Relaxed surfaces of TiCoAlGa4 (P4/mmm)

Miller indices refer to the conventional cell with roughly a = 4.1 Å, c = 6.5 Å. A slab's termination, or an adsorbate's site, needn't be the most stable one. Unless it was free, the lattice is the bulk crystal's, which may come from another functional.

A (112) slab (5 Al, 5 Co, 20 Ga and 5 Ti atoms), relaxed in r2SCAN+rVV10:
35
Lattice="5.6857 0 0 0 8.5619 0 0 0 23.5964" pbc="T T F"
Ga 1.401 2.419 7.202
Ga 4.285 2.419 7.202
Al 2.843 4.781 7.353
Ga 1.407 7.181 7.49
Ga 4.279 7.181 7.49
Co 2.843 0.573 7.606
Ti 0 4.796 7.717
Ga 1.399 0.509 9.399
Ga 4.287 0.509 9.399
Al 0 2.877 9.65
Co 0 7.15 9.685
Ti 2.843 2.881 9.813
Ga 1.472 5.272 9.829
Ga 4.214 5.272 9.829
Ga 1.412 7.202 11.576
Ga 4.274 7.202 11.576
Ti 0 1.01 11.798
Al 2.843 1.01 11.798
Co 2.843 5.291 11.798
Ga 1.412 3.381 12.02
Ga 4.274 3.381 12.02
Ga 1.472 5.31 13.767
Ga 4.214 5.31 13.767
Ti 2.843 7.702 13.783
Co 0 3.433 13.912
Al 0 7.705 13.946
Ga 1.399 1.512 14.197
Ga 4.287 1.512 14.197
Ti 0 5.787 15.88
Co 2.843 1.448 15.99
Ga 1.407 3.401 16.106
Ga 4.279 3.401 16.106
Al 2.843 5.802 16.243
Ga 1.401 8.164 16.394
Ga 4.285 8.164 16.394

A (100) slab (4 Al, 4 Co, 16 Ga and 4 Ti atoms), relaxed in r2SCAN+rVV10 with the first 14 atoms held:
28
Lattice="4.0204 0 0 0 6.4015 0 0 0 28.7714" pbc="T T F"
Al 2.01 0 11.37
Ga 0 1.897 11.37
Ga 0 4.504 11.37
Ti 0 0 13.381
Ga 2.01 1.897 13.381
Co 0 3.201 13.381
Ga 2.01 4.504 13.381
Al 2.01 0 15.391
Ga 0 1.897 15.391
Ga 0 4.504 15.391
Ti 0 0 17.401
Ga 2.01 1.897 17.401
Co 0 3.201 17.401
Ga 2.01 4.504 17.401
Al 2.01 0 7.178
Ga 0 1.857 7.242
Ga 0 4.544 7.242
Ga 2.01 1.874 9.254
Co 0 3.201 9.33
Ga 2.01 4.528 9.254
Ti 0 0 9.5
Al 2.01 0 19.423
Ga 0 1.919 19.432
Ga 0 4.482 19.432
Ti 0 0 21.227
Co 0 3.201 21.417
Ga 2.01 1.862 21.621
Ga 2.01 4.539 21.621

A (113) slab (14 Al, 14 Co, 56 Ga and 14 Ti atoms), relaxed in r2SCAN+rVV10:
98
Lattice="5.6857 0 0 0 21.3275 0 0 0 26.646" pbc="T T F"
Al 2.843 0.185 7.356
Ti 0 0.344 7.733
Ga 1.42 2.567 7.779
Ga 4.266 2.567 7.779
Ga 1.414 13.283 7.941
Ga 4.272 13.283 7.941
Ga 1.479 16.88 8.144
Ga 4.206 16.88 8.144
Ga 1.383 6.148 8.255
Ga 4.302 6.148 8.255
Co 0 15.071 8.332
Co 2.843 4.342 8.407
Al 2.843 8.386 8.853
Al 0 19.06 8.859
Ti 2.843 19.098 9.088
Ti 0 8.313 9.211
Ga 1.376 10.63 9.403
Ga 4.31 10.63 9.403
Co 2.843 12.556 9.677
Ga 1.485 0.009 9.777
Ga 4.2 0.009 9.777
Co 0 1.866 9.891
Ga 1.4 3.817 10.123
Ga 4.286 3.817 10.123
Ga 1.451 14.573 10.116
Ga 4.235 14.573 10.116
Al 2.843 16.84 10.697
Al 0 6.085 10.782
Ti 0 16.785 10.819
Ti 2.843 6.077 10.937
Ga 1.466 8.401 11.389
Ga 4.22 8.401 11.389
Ga 1.403 19.081 11.41
Ga 4.283 19.081 11.41
Co 0 10.293 11.56
Ga 1.442 12.172 11.611
Ga 4.244 12.172 11.611
Co 2.843 20.998 11.696
Ga 1.412 1.592 11.824
Ga 4.273 1.592 11.824
Al 0 14.484 12.432
Ti 2.843 14.511 12.44
Al 2.843 3.845 12.569
Ti 0 3.854 12.577
Ga 1.425 16.793 13.103
Ga 4.261 16.793 13.103
Ga 1.414 6.117 13.205
Ga 4.272 6.117 13.205
Co 2.843 8.038 13.323
Co 0 18.702 13.323
Ga 1.414 9.958 13.441
Ga 4.272 9.958 13.441
Ga 1.425 20.61 13.543
Ga 4.261 20.61 13.543
Ti 0 12.222 14.069
Al 2.843 12.231 14.077
Al 0 1.591 14.214
Ti 2.843 1.565 14.206
Ga 1.412 14.484 14.822
Ga 4.273 14.484 14.822
Ga 1.442 3.903 15.035
Ga 4.244 3.903 15.035
Co 2.843 16.405 14.95
Co 0 5.783 15.086
Ga 1.403 18.322 15.236
Ga 4.283 18.322 15.236
Ga 1.466 7.674 15.257
Ga 4.22 7.674 15.257
Ti 2.843 9.998 15.709
Ti 0 20.618 15.827
Al 0 9.991 15.864
Al 2.843 20.563 15.949
Ga 1.451 1.502 16.53
Ga 4.235 1.502 16.53
Ga 1.4 12.259 16.523
Ga 4.286 12.259 16.523
Co 0 14.21 16.755
Ga 1.485 16.067 16.869
Ga 4.2 16.067 16.869
Co 2.843 3.52 16.969
Ga 1.376 5.446 17.243
Ga 4.31 5.446 17.243
Ti 0 7.763 17.435
Ti 2.843 18.306 17.558
Al 2.843 7.689 17.793
Al 0 18.343 17.787
Co 2.843 11.734 18.239
Co 0 1.004 18.314
Ga 1.383 9.928 18.391
Ga 4.302 9.928 18.391
Ga 1.479 20.523 18.502
Ga 4.206 20.523 18.502
Ga 1.414 2.792 18.705
Ga 4.272 2.792 18.705
Ga 1.42 13.509 18.867
Ga 4.266 13.509 18.867
Ti 0 15.732 18.913
Al 2.843 15.89 19.29

A (101) slab (8 Al, 8 Co, 32 Ga and 8 Ti atoms), relaxed in r2SCAN+rVV10:
56
Lattice="7.5593 0 0 0 8.0408 0 0 0 28.3185" pbc="T T F"
Ti 0.043 0 7.683
Ga 4.878 0 7.942
Ga 4.709 4.02 7.912
Ga 1.579 2.093 8.214
Ga 1.579 5.948 8.214
Co 2.667 0 8.948
Al 6.447 2.109 8.868
Al 6.447 5.932 8.868
Co 2.679 4.02 9.082
Ga 3.823 1.998 9.643
Ga 3.823 6.043 9.643
Ga 0.498 4.02 9.984
Ga 0.51 0 10.122
Ti 5.407 0 10.839
Ti 5.441 4.02 10.813
Ga 2.745 0 11.37
Ga 2.732 4.02 11.413
Ga 7.042 2.023 11.715
Ga 7.042 6.017 11.715
Al 4.344 2.009 12.436
Al 4.344 6.032 12.436
Co 0.587 0 12.465
Co 0.585 4.02 12.474
Ga 1.669 2.011 13.15
Ga 1.669 6.029 13.15
Ga 5.958 0 13.462
Ga 5.964 4.02 13.463
Ti 3.276 0 14.165
Ti 3.29 4.02 14.153
Ga 0.601 0 14.855
Ga 0.607 4.02 14.856
Ga 4.897 2.009 15.169
Ga 4.897 6.032 15.169
Co 5.98 0 15.844
Al 2.222 2.011 15.882
Co 5.979 4.02 15.853
Al 2.222 6.03 15.882
Ga 7.083 1.997 16.604
Ga 7.083 6.044 16.604
Ga 3.833 0 16.906
Ga 3.82 4.02 16.949
Ti 1.125 0 17.506
Ti 1.159 4.02 17.479
Ga 6.055 4.02 18.196
Ga 6.068 0 18.335
Ga 2.743 2.023 18.675
Ga 2.743 6.018 18.675
Co 3.887 0 19.237
Co 3.899 4.02 19.371
Al 0.119 1.912 19.45
Al 0.119 6.129 19.45
Ga 4.987 1.928 20.105
Ga 4.987 6.113 20.105
Ga 1.857 0 20.406
Ga 1.687 4.02 20.376
Ti 6.523 4.02 20.635
